Relaxed structures from a DFT study of these cases:
- solid Y(diglyme)(hfac)3; molecular crystal, 4 formula units per primitive cell, hypothetical packing copied from the Tb analogue
- gaseous Y(diglyme)(hfac)3; 4 formula units per primitive cell, hypothetical packing copied from the Tb analogue

They can include metastable forms, forms that only their symmetry keeps from distorting, and reference structures, such as a clean host or a free molecule. Many lattices were held, and may come from another functional.

The crystal (YC21H17O9F18), relaxed in rev-vdW-DF2 with the lattice free:
{"group": "Pna2_1", "cell": {"a": 22.206, "b": 11.135, "c": 12.363}, "sites": [["C", "4a", 0.0035, 0.2679, 0.4896], ["C", "4a", 0.0092, 0.7525, 0.4003], ["C", "4a", 0.0094, 0.9724, 0.6663], ["C", "4a", 0.0261, 0.3638, 0.5501], ["C", "4a", 0.0562, 0.7129, 0.9288], ["C", "4a", 0.0664, 0.8195, 0.4381], ["C", "4a", 0.082, 0.356, 0.6022], ["C", "4a", 0.102, 0.995, 0.7612], ["C", "4a", 0.1034, 0.4643, 0.6692], ["C", "4a", 0.1087, 0.4023, 0.2399], ["C", "4a", 0.1192, 0.7516, 0.4504], ["C", "4a", 0.1197, 0.272, 0.2776], ["C", "4a", 0.1246, 0.1818, 0.1987], ["C", "4a", 0.1399, 0.065, 0.2302], ["C", "4a", 0.1527, 0.0835, 0.7733], ["C", "4a", 0.1529, 0.9707, 0.1423], ["C", "4a", 0.1723, 0.8055, 0.4878], ["C", "4a", 0.2286, 0.6329, 0.0702], ["C", "4a", 0.2287, 0.7265, 0.5023], ["C", "4a", 0.2374, 0.6616, 0.8799], ["C", "4a", 0.2382, 0.1567, 0.674], ["F", "4a", 0.0038, 0.7598, 0.2901], ["F", "4a", 0.0092, 0.6342, 0.4272], ["F", "4a", 0.0414, 0.1975, 0.9436], ["F", "4a", 0.046, 0.7156, 0.8199], ["F", "4a", 0.0583, 0.4487, 0.2861], ["F", "4a", 0.0692, 0.5642, 0.6534], ["F", "4a", 0.084, 0.6074, 0.9523], ["F", "4a", 0.0964, 0.8026, 0.9506], ["F", "4a", 0.1021, 0.4375, 0.777], ["F", "4a", 0.1026, 0.4133, 0.1306], ["F", "4a", 0.1211, 0.8682, 0.1619], ["F", "4a", 0.1388, 0.0094, 0.0407], ["F", "4a", 0.156, 0.4737, 0.2703], ["F", "4a", 0.1612, 0.4935, 0.644], ["F", "4a", 0.2123, 0.9404, 0.142], ["F", "4a", 0.2223, 0.2784, 0.9547], ["F", "4a", 0.2231, 0.6142, 0.4598], ["F", "4a", 0.2416, 0.714, 0.6098], ["H", "4a", 0, 0.4461, 0.5563], ["H", "4a", 0.0138, 0.8738, 0.6632], ["H", "4a", 0.0144, 0.9954, 0.0943], ["H", "4a", 0.0147, 0.0018, 0.2408], ["H", "4a", 0.0726, 0.9976, 0.8331], ["H", "4a", 0.1185, 0.6558, 0.4333], ["H", "4a", 0.1194, 0.9026, 0.7506], ["H", "4a", 0.12, 0.2041, 0.1135], ["H", "4a", 0.1357, 0.1752, 0.7883], ["H", "4a", 0.1825, 0.0562, 0.8404], ["H", "4a", 0.1888, 0.6916, 0.065], ["H", "4a", 0.1996, 0.7253, 0.8854], ["H", "4a", 0.2143, 0.538, 0.0645], ["H", "4a", 0.2204, 0.5712, 0.8597], ["H", "4a", 0.2241, 0.2516, 0.6799], ["H", "4a", 0.231, 0.1922, 0.318], ["H", "4a", 0.233, 0.6333, 0.2436], ["O", "4a", 0.0265, 0.1652, 0.4739], ["O", "4a", 0.0595, 0.9309, 0.452], ["O", "4a", 0.0679, 0.0284, 0.6665], ["O", "4a", 0.1183, 0.2689, 0.6024], ["O", "4a", 0.125, 0.2603, 0.3786], ["O", "4a", 0.1466, 0.0256, 0.3254], ["O", "4a", 0.1804, 0.9133, 0.5159], ["O", "4a", 0.1857, 0.0808, 0.6732], ["O", "4a", 0.2309, 0.1597, 0.4818], ["Y", "4a", 0.1246, 0.092, 0.5013]]}

A free molecule (21 C, 18 F, 17 H, 9 O and 1 Y atoms), relaxed in rev-vdW-DF2:
66
pbc="F F F"
H -2.87 -3.45 1.52
H 0.57 -2.521 -4.059
H -2.355 3.556 2.362
H -0.643 3.325 -2.265
H 0.153 2.563 -3.696
H -1.113 1.671 -2.766
H 0.349 -2.11 2.623
H 1.923 -2.004 3.475
H 0.725 -0.658 3.621
H 1.551 3.478 -0.965
H 2.155 3.093 -2.615
H 3.594 -0.664 2.635
H 2.564 0.816 2.733
H 3.825 2.496 -0.838
H 3.286 1.052 -1.779
H 3.756 -0.404 0.157
H 4.358 1.067 1.016
F -1.901 -5.286 0.342
F 0.277 -5.013 0.452
F -0.803 -4.511 -1.396
F -4.09 0.008 2.356
F -2.845 -0.77 3.992
F -4.252 -2.101 2.949
F -2.523 -0.549 -4.194
F -2.919 -2.31 -2.938
F -1.681 -2.502 -4.743
F 3.634 -2.866 -1.964
F 2.888 -2.991 -4.025
F 3.832 -1.139 -3.309
F 0.27 2.034 4.509
F 1.139 3.757 3.457
F -0.913 3.866 4.235
F -4.169 3.771 0.849
F -4.347 1.933 -0.338
F -3.284 3.672 -1.16
O -0.103 -2.253 0.086
O -1.48 -0.416 1.547
O -1.01 -0.582 -1.853
O 1.772 -0.909 -1.399
O 0.338 1.679 1.756
O -1.589 1.614 -0.24
C -2.135 -2.693 1.263
C 0.502 -1.883 -3.183
C -1.74 2.866 1.792
C -1.034 -3.021 0.455
C -2.248 -1.396 1.776
C -0.742 -1.347 -2.824
C 1.66 -1.607 -2.446
C -0.496 2.468 2.291
C -2.178 2.415 0.539
O 0.721 1.783 -1.851
O 1.704 -0.822 1.772
O 2.476 1.24 0.133
C -0.876 -4.475 -0.037
C -3.378 -1.073 2.772
C -1.971 -1.689 -3.69
C 3.004 -2.172 -2.948
C -0.013 3.045 3.635
C -3.512 2.953 -0.019
C -0.283 2.379 -2.7
C 1.14 -1.43 2.953
C 1.84 2.657 -1.649
C 2.864 -0.034 2.095
C 2.967 1.841 -1.075
C 3.47 0.445 0.804
Y 0.19 0.106 0.01

A free molecule (21 C, 18 F, 17 H, 9 O and 1 Y atoms), relaxed in rev-vdW-DF2:
66
pbc="F F F"
H -2.879 -3.418 1.505
H 0.529 -2.608 -3.987
H -2.35 3.546 2.381
H 0.181 2.494 -3.756
H -1.088 1.618 -2.814
H -0.626 3.283 -2.345
H 1.92 -1.955 3.495
H 0.755 -0.579 3.63
H 0.339 -2.034 2.653
H 1.556 3.468 -1.03
H 2.173 3.058 -2.669
H 3.613 -0.627 2.632
H 2.586 0.856 2.72
H 3.836 2.496 -0.876
H 3.304 1.034 -1.792
H 3.764 -0.392 0.151
H 4.373 1.086 0.993
F -1.818 -5.294 0.486
F 0.354 -4.965 0.489
F -0.82 -4.539 -1.32
F -4.203 0.016 2.1
F -3.018 -0.582 3.852
F -4.317 -2.046 2.85
F -2.968 -2.316 -2.802
F -1.743 -2.675 -4.589
F -2.531 -0.664 -4.187
F 3.615 -2.91 -1.952
F 2.856 -3.036 -4.009
F 3.815 -1.188 -3.303
F 0.232 1.944 4.538
F 1.103 3.713 3.569
F -0.965 3.772 4.308
F -4.123 3.817 0.832
F -4.274 2.034 -0.439
F -3.173 3.798 -1.151
O -0.072 -2.24 0.136
O -1.51 -0.376 1.502
O -1.02 -0.604 -1.817
O 1.774 -0.915 -1.398
O 0.349 1.677 1.782
O -1.529 1.679 -0.259
C -2.14 -2.663 1.255
C 0.474 -1.943 -3.131
C -1.724 2.871 1.806
C -1.009 -3.005 0.496
C -2.285 -1.352 1.722
C -0.766 -1.403 -2.765
C 1.646 -1.64 -2.425
C -0.494 2.451 2.321
C -2.131 2.462 0.527
O 0.741 1.754 -1.893
O 1.719 -0.79 1.779
O 2.488 1.254 0.114
C -0.831 -4.468 0.041
C -3.474 -1 2.636
C -2.007 -1.779 -3.6
C 2.983 -2.214 -2.935
C -0.044 2.984 3.695
C -3.443 3.033 -0.049
C -0.26 2.33 -2.759
C 1.148 -1.369 2.97
C 1.854 2.637 -1.698
C 2.882 -0.001 2.089
C 2.98 1.835 -1.104
C 3.483 0.464 0.791
Y 0.205 0.123 0.012
